Relaxed point defects in Co4AlGe3 (R3)

Each is one defect in a periodic cell, named by the atoms that it adds and removes. Nearby atoms may have rearranged, and its site needn't be the most stable one. Unless it was free, the lattice is the bulk crystal's, which may come from another functional.

One Co vacancy (Al9Co35Ge27, net moment 7.2 μB), relaxed in PBEsol:
71
Lattice="3.2049 5.551 7.9835 3.2049 -5.551 7.9835 6.4098 0 -7.9835" pbc="T T T"
Ge 7.447 -2.398 -3.376
Ge 3.815 0.3 -3.376
Ge 7.967 2.097 -3.376
Al 6.41 0 -2.391
Co 8.03 -3.8 -1.531
Co 5.685 -2.263 -1.525
Co 2.309 0.497 -1.531
Co 8.732 0.504 -1.525
Co 4.812 1.76 -1.525
Co 8.89 3.303 -1.531
Ge 7.975 -1.606 -0.704
Ge 4.236 -0.552 -0.704
Ge 7.018 2.158 -0.704
Co 6.41 0 0.015
Al 6.419 -3.702 0.266
Al 3.199 1.843 0.266
Al 9.611 1.859 0.266
Co 8.747 -3.218 1.137
Co 4.817 -1.944 1.139
Co 2.454 -0.416 1.137
Co 8.89 -0.408 1.139
Co 5.523 2.351 1.139
Co 8.027 3.633 1.137
Ge 7.967 -5.292 1.954
Ge 7.015 -1.547 1.952
Ge 4.767 0.249 1.952
Ge 1.048 1.298 1.954
Ge 7.447 1.298 1.952
Ge 10.215 3.994 1.954
Co 6.409 -3.693 2.682
Co 3.212 1.847 2.682
Co 9.608 1.845 2.682
Al 3.206 -1.85 2.928
Al 9.614 -1.85 2.928
Al 6.41 3.7 2.928
Co 8.893 -4.106 3.795
Co 5.525 -1.343 3.802
Co 1.612 -0.098 3.795
Co 8.016 -0.094 3.802
Co 5.689 1.438 3.802
Co 8.724 4.203 3.795
Ge 4.755 -3.445 4.616
Ge 7.448 -2.401 4.618
Ge 3.812 0.301 4.618
Ge 10.22 0.289 4.616
Ge 7.97 2.099 4.618
Ge 4.254 3.155 4.616
Co 9.615 -1.858 5.339
Co 3.199 -1.847 5.339
Co 6.416 3.704 5.339
Al 6.41 0 5.602
Co 5.672 -2.269 6.463
Co 8.744 0.496 6.463
Co 4.813 1.773 6.463
Ge 3.801 -3.515 7.279
Ge 7.99 -1.594 7.277
Ge 4.24 -0.572 7.277
Ge 10.758 -0.502 7.279
Ge 7 2.165 7.277
Ge 4.67 4.017 7.279
Co 6.41 0 8.006
Co 4.817 -1.945 9.122
Co 8.891 -0.406 9.122
Co 5.521 2.352 9.122
Ge 7.016 -1.553 9.935
Ge 4.762 0.251 9.935
Ge 7.451 1.301 9.935
Co 5.533 -1.347 11.79
Co 8.015 -0.086 11.79
Co 5.682 1.433 11.79
Al 6.41 0 13.634

One Al vacancy (Al8Co36Ge27, net moment 11.7 μB), relaxed in PBEsol:
71
Lattice="3.2049 5.551 7.9835 3.2049 -5.551 7.9835 6.4098 0 -7.9835" pbc="T T T"
Co 6.41 0 -7.973
Ge 7.426 -2.324 -3.327
Ge 3.889 0.282 -3.327
Ge 7.914 2.042 -3.327
Co 8.02 -3.783 -1.52
Co 5.679 -2.281 -1.515
Co 2.328 0.497 -1.52
Co 8.75 0.508 -1.515
Co 4.8 1.773 -1.515
Co 8.881 3.286 -1.52
Ge 7.908 -1.549 -0.765
Ge 4.319 -0.522 -0.765
Ge 7.003 2.072 -0.765
Co 6.41 0 0.054
Al 6.414 -3.703 0.273
Al 3.201 1.848 0.273
Al 9.615 1.855 0.273
Co 8.726 -3.2 1.134
Co 4.809 -1.943 1.125
Co 2.48 -0.406 1.134
Co 8.893 -0.415 1.125
Co 5.528 2.358 1.125
Co 8.023 3.606 1.134
Ge 7.014 -1.549 1.943
Ge 4.766 0.251 1.943
Ge 7.449 1.298 1.943
Ge 7.97 -5.301 1.962
Ge 1.039 1.299 1.962
Ge 10.22 4.002 1.962
Co 6.42 -3.697 2.681
Co 3.203 1.84 2.681
Co 9.607 1.857 2.681
Al 9.612 -1.85 2.93
Al 3.206 -1.848 2.93
Al 6.411 3.699 2.93
Co 8.917 -4.115 3.794
Co 5.529 -1.349 3.796
Co 1.592 -0.114 3.794
Co 8.018 -0.089 3.796
Co 5.682 1.438 3.796
Co 8.72 4.229 3.794
Ge 4.771 -3.454 4.617
Ge 7.45 -2.413 4.609
Ge 3.8 0.306 4.609
Ge 10.221 0.307 4.617
Ge 7.979 2.107 4.609
Ge 4.238 3.147 4.617
Co 9.602 -1.85 5.335
Co 3.211 -1.839 5.335
Co 6.416 3.689 5.335
Al 6.41 0 5.591
Co 5.68 -2.266 6.461
Co 8.737 0.501 6.461
Co 4.812 1.765 6.461
Ge 3.798 -3.39 7.278
Ge 7.972 -1.598 7.282
Ge 4.245 -0.554 7.282
Ge 10.651 -0.566 7.278
Ge 7.012 2.151 7.282
Ge 4.78 3.956 7.278
Co 6.41 0 8.005
Co 4.813 -1.94 9.132
Co 8.888 -0.413 9.132
Co 5.528 2.353 9.132
Ge 7.011 -1.554 9.95
Ge 4.763 0.256 9.95
Ge 7.455 1.298 9.95
Co 5.509 -1.376 11.799
Co 8.052 -0.092 11.799
Co 5.668 1.469 11.799
Al 6.41 0 13.567

One Ge vacancy (Al9Co36Ge26, net moment 11.9 μB), relaxed in PBEsol:
71
Lattice="3.2049 5.551 7.9835 3.2049 -5.551 7.9835 6.4098 0 -7.9835" pbc="T T T"
Ge 7.448 -2.418 -3.373
Ge 3.811 0.3 -3.373
Ge 7.887 2.166 -3.377
Al 6.417 -0.007 -2.406
Co 8.008 -3.798 -1.527
Co 5.694 -2.263 -1.52
Co 2.304 0.495 -1.512
Co 8.715 0.514 -1.528
Co 4.798 1.642 -1.54
Co 8.839 3.283 -1.519
Ge 7.97 -1.596 -0.708
Ge 4.234 -0.579 -0.701
Ge 6.922 2.21 -0.726
Co 6.409 0.006 0.015
Co 9.58 5.532 0.005
Al 6.421 -3.682 0.28
Al 3.236 1.882 0.256
Al 9.597 1.853 0.262
Co 8.745 -3.199 1.148
Co 2.484 -0.404 1.138
Co 8.886 -0.421 1.14
Co 4.822 -1.946 1.153
Co 5.526 2.345 1.153
Co 8.02 3.606 1.15
Ge 7.972 -5.298 1.946
Ge 1.055 1.308 1.949
Ge 7.456 1.302 1.938
Ge 7.033 -1.566 1.992
Ge 4.772 0.241 1.968
Ge 10.226 4.004 1.952
Co 6.414 -3.709 2.688
Co 3.216 1.856 2.675
Co 9.615 1.855 2.673
Al 3.211 -1.848 2.943
Al 6.407 3.707 2.94
Al 9.616 -1.849 2.997
Co 8.885 -4.082 3.799
Co 5.568 -1.365 3.823
Co 1.621 -0.077 3.796
Co 8.043 -0.085 3.793
Co 5.695 1.426 3.808
Co 8.734 4.204 3.784
Ge 4.805 -3.447 4.621
Ge 10.218 0.206 4.621
Ge 3.807 0.31 4.623
Ge 7.97 2.105 4.617
Ge 4.237 3.146 4.603
Ge 7.644 -2.28 4.783
Co 3.216 -1.856 5.349
Co 6.399 3.698 5.347
Al 6.455 -0.026 5.615
Co 5.701 -2.253 6.473
Co 8.719 0.524 6.486
Co 4.817 1.75 6.461
Co 8.003 -1.682 7.241
Ge 3.806 -3.414 7.271
Ge 10.572 -0.603 7.28
Ge 4.243 -0.538 7.274
Ge 7.01 2.157 7.28
Ge 4.747 3.946 7.273
Co 6.46 -0.024 8.001
Co 4.804 -1.926 9.118
Co 8.893 -0.38 9.095
Co 5.522 2.353 9.122
Ge 7.042 -1.573 9.842
Ge 4.761 0.256 9.943
Ge 7.448 1.312 9.954
Co 5.53 -1.351 11.748
Co 8.016 -0.091 11.771
Co 5.683 1.437 11.785
Al 6.391 -0.014 13.566
